Relaxed crystal structures

In7Ga8Al16IrO48 (P1), relaxed in HSE06:
{"group": "P1", "cell": {"a": 8.931, "b": 10.017, "c": 11.135, "alpha": 89.32, "beta": 68.46, "gamma": 88.74}, "sites": [["In", "1a", 0, 0, 0], ["In", "1a", 0.0465, 0.4899, 0.5071], ["In", "1a", 0.2208, 0.7847, 0.7339], ["In", "1a", 0.266, 0.2793, 0.2371], ["Ir", "1a", 0.5102, 0.9845, 0.5021], ["In", "1a", 0.5476, 0.4933, 1.0069], ["In", "1a", 0.7245, 0.789, 0.2303], ["In", "1a", 0.7682, 0.2795, 0.7382], ["Ga", "1a", 0.0036, 0.1868, 0.4799], ["Ga", "1a", 0.2686, 0.0858, 0.7515], ["Ga", "1a", 0.2684, 0.5917, 0.2469], ["Ga", "1a", 0.4975, 0.6887, 0.4932], ["Ga", "1a", 0.7602, 0.0886, 0.2636], ["Ga", "1a", 0.7639, 0.5922, 0.7435], ["Ga", "1a", 1.0029, 0.6858, 0.9942], ["Ga", "1a", 0.5053, 0.1895, 0.9811], ["Al", "1a", 0.0853, 0.9635, 0.2808], ["Al", "1a", 0.0934, 0.4521, 0.7723], ["Al", "1a", 0.1719, 0.8254, 0.4677], ["Al", "1a", 0.1811, 0.311, 0.9572], ["Al", "1a", 0.3207, 0.8029, 0.0206], ["Al", "1a", 0.3459, 0.3072, 0.5205], ["Al", "1a", 0.4223, 0.964, 0.2191], ["Al", "1a", 0.4475, 0.4737, 0.7168], ["Al", "1a", 0.5893, 0.9676, 0.7792], ["Al", "1a", 0.5961, 0.4536, 0.2727], ["Al", "1a", 0.6748, 0.8268, 0.9663], ["Al", "1a", 0.6787, 0.3082, 0.4598], ["Al", "1a", 0.8157, 0.8029, 0.522], ["Al", "1a", 0.8436, 0.3167, 0.0253], ["Al", "1a", 0.9254, 0.96, 0.7163], ["Al", "1a", 0.9488, 0.4763, 0.2189], ["O", "1a", 0.009, 0.3154, 0.877], ["O", "1a", 0.0138, 0.3643, 0.092], ["O", "1a", 0.0477, 0.8203, 0.6342], ["O", "1a", 0.057, 0.1419, 0.3094], ["O", "1a", 0.0623, 0.6214, 0.8319], ["O", "1a", 0.0837, 0.9797, 0.794], ["O", "1a", 0.0932, 0.4731, 0.2942], ["O", "1a", 0.1772, 0.8055, 0.9453], ["O", "1a", 0.1876, 0.2928, 0.4412], ["O", "1a", 0.2109, 0.6549, 0.4105], ["O", "1a", 0.2078, 0.1341, 0.9233], ["O", "1a", 0.2203, 0.4443, 0.6056], ["O", "1a", 0.2499, 0.9606, 0.3616], ["O", "1a", 0.2545, 0.9158, 0.1454], ["O", "1a", 0.2668, 0.4246, 0.8297], ["O", "1a", 0.3359, 0.1392, 0.5819], ["O", "1a", 0.3382, 0.6391, 0.0765], ["O", "1a", 0.3505, 0.8329, 0.5278], ["O", "1a", 0.339, 0.3212, 0.0308], ["O", "1a", 0.4361, 0.9557, 0.7021], ["O", "1a", 0.4207, 0.454, 0.2151], ["O", "1a", 0.4301, 0.6381, 0.6616], ["O", "1a", 0.444, 0.1257, 0.1459], ["O", "1a", 0.5009, 0.8566, 0.9094], ["O", "1a", 0.5142, 0.3154, 0.3751], ["O", "1a", 0.5099, 0.3579, 0.594], ["O", "1a", 0.5496, 0.8296, 0.1343], ["O", "1a", 0.5632, 0.1443, 0.8105], ["O", "1a", 0.5675, 0.6243, 0.3312], ["O", "1a", 0.5743, 0.9834, 0.3052], ["O", "1a", 0.5914, 0.4712, 0.7923], ["O", "1a", 0.6665, 0.8179, 0.4491], ["O", "1a", 0.6863, 0.2984, 0.9448], ["O", "1a", 0.7042, 0.657, 0.9061], ["O", "1a", 0.7, 0.1284, 0.437], ["O", "1a", 0.7232, 0.4564, 0.1058], ["O", "1a", 0.759, 0.9656, 0.8648], ["O", "1a", 0.7602, 0.9098, 0.6512], ["O", "1a", 0.7694, 0.4215, 0.3303], ["O", "1a", 0.8238, 0.1538, 0.0981], ["O", "1a", 0.83, 0.6363, 0.5721], ["O", "1a", 0.851, 0.8234, 0.0222], ["O", "1a", 0.8401, 0.3209, 0.5308], ["O", "1a", 0.9184, 0.456, 0.7142], ["O", "1a", 0.9238, 0.9532, 0.2092], ["O", "1a", 0.9334, 0.6414, 0.1653], ["O", "1a", 0.9447, 0.1235, 0.6445], ["O", "1a", 0.9973, 0.8491, 0.409]]}

In8Ga7Al16IrO48 (P1), relaxed in HSE06:
{"group": "P1", "cell": {"a": 9.029, "b": 9.761, "c": 11.321, "alpha": 90.08, "beta": 66.88, "gamma": 88.99}, "sites": [["In", "1a", 0, 0, 0], ["In", "1a", 0.0615, 0.5008, 0.499], ["In", "1a", 0.2275, 0.7831, 0.7367], ["In", "1a", 0.3203, 0.2796, 0.2419], ["In", "1a", 0.4797, -0.0011, 0.4922], ["In", "1a", 0.5642, 0.4919, 0.9961], ["In", "1a", 0.7338, 0.7802, 0.2382], ["In", "1a", 0.8122, 0.2876, 0.7423], ["Ga", "1a", 0.0347, 0.1849, 0.4787], ["Ga", "1a", 0.2486, 0.1039, 0.7544], ["Ga", "1a", 0.2775, 0.6009, 0.2306], ["Ga", "1a", 0.519, 0.6798, 0.5061], ["Ga", "1a", 0.7608, 0.0996, 0.2589], ["Ga", "1a", 0.774, 0.6062, 0.7336], ["Ga", "1a", 1.0193, 0.6848, 1.0042], ["Al", "1a", 0.0713, 0.9725, 0.281], ["Al", "1a", 0.1135, 0.4529, 0.7652], ["Al", "1a", 0.1785, 0.829, 0.4764], ["Al", "1a", 0.234, 0.3036, 0.961], ["Al", "1a", 0.3248, 0.8185, 0.029], ["Al", "1a", 0.3661, 0.3312, 0.512], ["Al", "1a", 0.4296, 0.9553, 0.2304], ["Al", "1a", 0.4699, 0.4704, 0.7137], ["Al", "1a", 0.568, 0.9828, 0.767], ["Al", "1a", 0.6167, 0.4528, 0.2606], ["Al", "1a", 0.6812, 0.8363, 0.9776], ["Al", "1a", 0.723, 0.3128, 0.4597], ["Al", "1a", 0.8226, 0.812, 0.527], ["Al", "1a", 0.8684, 0.3216, 0.0107], ["Al", "1a", 0.9206, 0.9606, 0.7266], ["Al", "1a", 0.9742, 0.4672, 0.208], ["Ir", "1a", 0.5587, 0.1333, 0.9656], ["O", "1a", 0.0026, 0.3078, 0.8462], ["O", "1a", 0.0472, 0.3764, 0.0618], ["O", "1a", 0.0425, 0.8152, 0.6417], ["O", "1a", 0.0887, 0.147, 0.3092], ["O", "1a", 0.0865, 0.6174, 0.8431], ["O", "1a", 0.0822, 0.977, 0.7958], ["O", "1a", 0.1177, 0.4654, 0.2778], ["O", "1a", 0.1803, 0.821, 0.9582], ["O", "1a", 0.1995, 0.3094, 0.4467], ["O", "1a", 0.2073, 0.6667, 0.3944], ["O", "1a", 0.2058, 0.1335, 0.9239], ["O", "1a", 0.2464, 0.4719, 0.6016], ["O", "1a", 0.2915, 0.9728, 0.3935], ["O", "1a", 0.256, 0.9039, 0.1775], ["O", "1a", 0.2905, 0.3981, 0.8171], ["O", "1a", 0.331, 0.1696, 0.593], ["O", "1a", 0.3439, 0.642, 0.0588], ["O", "1a", 0.3492, 0.8038, 0.5349], ["O", "1a", 0.3815, 0.2905, 0.0278], ["O", "1a", 0.4189, 0.9641, 0.7036], ["O", "1a", 0.4457, 0.4752, 0.1993], ["O", "1a", 0.4512, 0.6454, 0.6787], ["O", "1a", 0.4769, 0.117, 0.1593], ["O", "1a", 0.4896, 0.9165, 0.9294], ["O", "1a", 0.5056, 0.3137, 0.3506], ["O", "1a", 0.5399, 0.3848, 0.5646], ["O", "1a", 0.5453, 0.8135, 0.1376], ["O", "1a", 0.6132, 0.1569, 0.7738], ["O", "1a", 0.5872, 0.6161, 0.3414], ["O", "1a", 0.6014, 0.9694, 0.2916], ["O", "1a", 0.6131, 0.4696, 0.7852], ["O", "1a", 0.6787, 0.8168, 0.4578], ["O", "1a", 0.6933, 0.2958, 0.9494], ["O", "1a", 0.6979, 0.6775, 0.8951], ["O", "1a", 0.7037, 0.1371, 0.4295], ["O", "1a", 0.7511, 0.4665, 0.0943], ["O", "1a", 0.7654, 0.992, 0.8929], ["O", "1a", 0.7501, 0.8976, 0.6767], ["O", "1a", 0.7922, 0.3997, 0.3115], ["O", "1a", 0.841, 0.1642, 0.0961], ["O", "1a", 0.8412, 0.6379, 0.5609], ["O", "1a", 0.8544, 0.8161, 0.0294], ["O", "1a", 0.8697, 0.3248, 0.528], ["O", "1a", 0.9413, 0.4796, 0.7055], ["O", "1a", 0.9297, 0.9599, 0.2089], ["O", "1a", 0.9501, 0.6428, 0.1738], ["O", "1a", 0.9658, 0.1167, 0.6398], ["O", "1a", 1.0038, 0.8832, 0.4264]]}

In7Ga8Al16IrO48 (P1), relaxed in r2SCAN:
{"group": "P1", "cell": {"a": 9.731, "b": 8.946, "c": 12.195, "alpha": 89.78, "beta": 57.85, "gamma": 89.84}, "sites": [["In", "1a", 0, 0, 0], ["In", "1a", 0.0668, 0.5001, 0.4482], ["In", "1a", 0.2506, 0.8057, 0.75], ["Ga", "1a", 0.3075, 0.3067, 0.2053], ["In", "1a", 0.502, 0, 0.4999], ["In", "1a", 0.5607, 0.5035, 0.9556], ["In", "1a", 0.7537, 0.8059, 0.2501], ["In", "1a", 0.8166, 0.3092, 0.6997], ["Ga", "1a", 0.0743, 0.1343, 0.4472], ["Ga", "1a", 0.2471, 0.1761, 0.7512], ["Ga", "1a", 0.3229, 0.6787, 0.2003], ["Ga", "1a", 0.4971, 0.629, 0.5007], ["Ga", "1a", 0.7467, 0.1768, 0.2522], ["Ga", "1a", 0.8189, 0.678, 0.7003], ["Ga", "1a", 0.9953, 0.6292, 0.0021], ["Al", "1a", 0.0501, 0.9943, 0.2631], ["Al", "1a", 0.115, 0.4849, 0.7127], ["Al", "1a", 0.2008, 0.8224, 0.4887], ["Al", "1a", 0.2686, 0.317, 0.9387], ["Al", "1a", 0.2908, 0.8212, 0.0181], ["Al", "1a", 0.3657, 0.3217, 0.4609], ["Al", "1a", 0.4488, 0.9948, 0.2412], ["Al", "1a", 0.5194, 0.4857, 0.6874], ["Al", "1a", 0.5467, 0.9846, 0.7639], ["Al", "1a", 0.6116, 0.4834, 0.2138], ["Al", "1a", 0.6978, 0.8268, 0.9891], ["Al", "1a", 0.7698, 0.3199, 0.4365], ["Al", "1a", 0.8006, 0.8235, 0.5125], ["Al", "1a", 0.8641, 0.3226, 0.9644], ["Al", "1a", 0.9524, 0.9878, 0.736], ["Al", "1a", 0.0232, 0.4823, 0.1856], ["Ir", "1a", 0.5633, 0.1393, 0.9516], ["O", "1a", 0.0547, 0.3204, 0.8114], ["O", "1a", 0.1219, 0.4548, 0.0172], ["O", "1a", 0.0092, 0.8221, 0.6405], ["O", "1a", 0.1347, 0.1645, 0.2684], ["O", "1a", 0.0814, 0.6274, 0.822], ["O", "1a", 0.0909, 0.9981, 0.7904], ["O", "1a", 0.1555, 0.4838, 0.2447], ["O", "1a", 0.166, 0.8071, 0.9533], ["O", "1a", 0.2322, 0.311, 0.4009], ["O", "1a", 0.2323, 0.6802, 0.3794], ["O", "1a", 0.1921, 0.1472, 0.9269], ["O", "1a", 0.3058, 0.4854, 0.56], ["O", "1a", 0.2582, -0.0117, 0.3934], ["O", "1a", 0.1921, 0.8519, 0.1855], ["O", "1a", 0.3727, 0.3478, 0.7701], ["O", "1a", 0.3324, 0.1792, 0.5713], ["O", "1a", 0.3701, 0.6509, 0.0278], ["O", "1a", 0.342, 0.808, 0.5401], ["O", "1a", 0.3889, 0.3069, 1.0106], ["O", "1a", 0.4173, 0.9969, 0.7028], ["O", "1a", 0.4666, 0.4919, 0.1653], ["O", "1a", 0.4408, 0.656, 0.6769], ["O", "1a", 0.4699, 0.1539, 0.1503], ["O", "1a", 0.4393, 0.9565, 0.9332], ["O", "1a", 0.5603, 0.3219, 0.3136], ["O", "1a", 0.6223, 0.4569, 0.5188], ["O", "1a", 0.5064, 0.8301, 0.1414], ["O", "1a", 0.6315, 0.156, 0.7622], ["O", "1a", 0.5823, 0.6288, 0.3206], ["O", "1a", 0.5927, 0.9986, 0.2908], ["O", "1a", 0.6457, 0.4987, 0.7512], ["O", "1a", 0.6705, 0.8086, 0.4521], ["O", "1a", 0.7207, 0.3148, 0.9136], ["O", "1a", 0.7301, 0.6816, 0.8816], ["O", "1a", 0.6932, 0.1481, 0.4281], ["O", "1a", 0.8042, 0.4872, 0.0616], ["O", "1a", 0.7597, 0.9876, 0.8867], ["O", "1a", 0.6948, 0.8483, 0.6822], ["O", "1a", 0.873, 0.3478, 0.2677], ["O", "1a", 0.8313, 0.1783, 0.0718], ["O", "1a", 0.877, 0.6513, 0.5228], ["O", "1a", 0.8391, 0.8097, 0.0413], ["O", "1a", 0.9005, 0.3098, 0.4966], ["O", "1a", 0.9747, 0.4995, 0.6603], ["O", "1a", 0.9202, 1.0003, 0.2022], ["O", "1a", 0.9445, 0.6548, 0.177], ["O", "1a", 0.9885, 0.1331, 0.6278], ["O", "1a", 0.9465, 0.9637, 0.432]]}
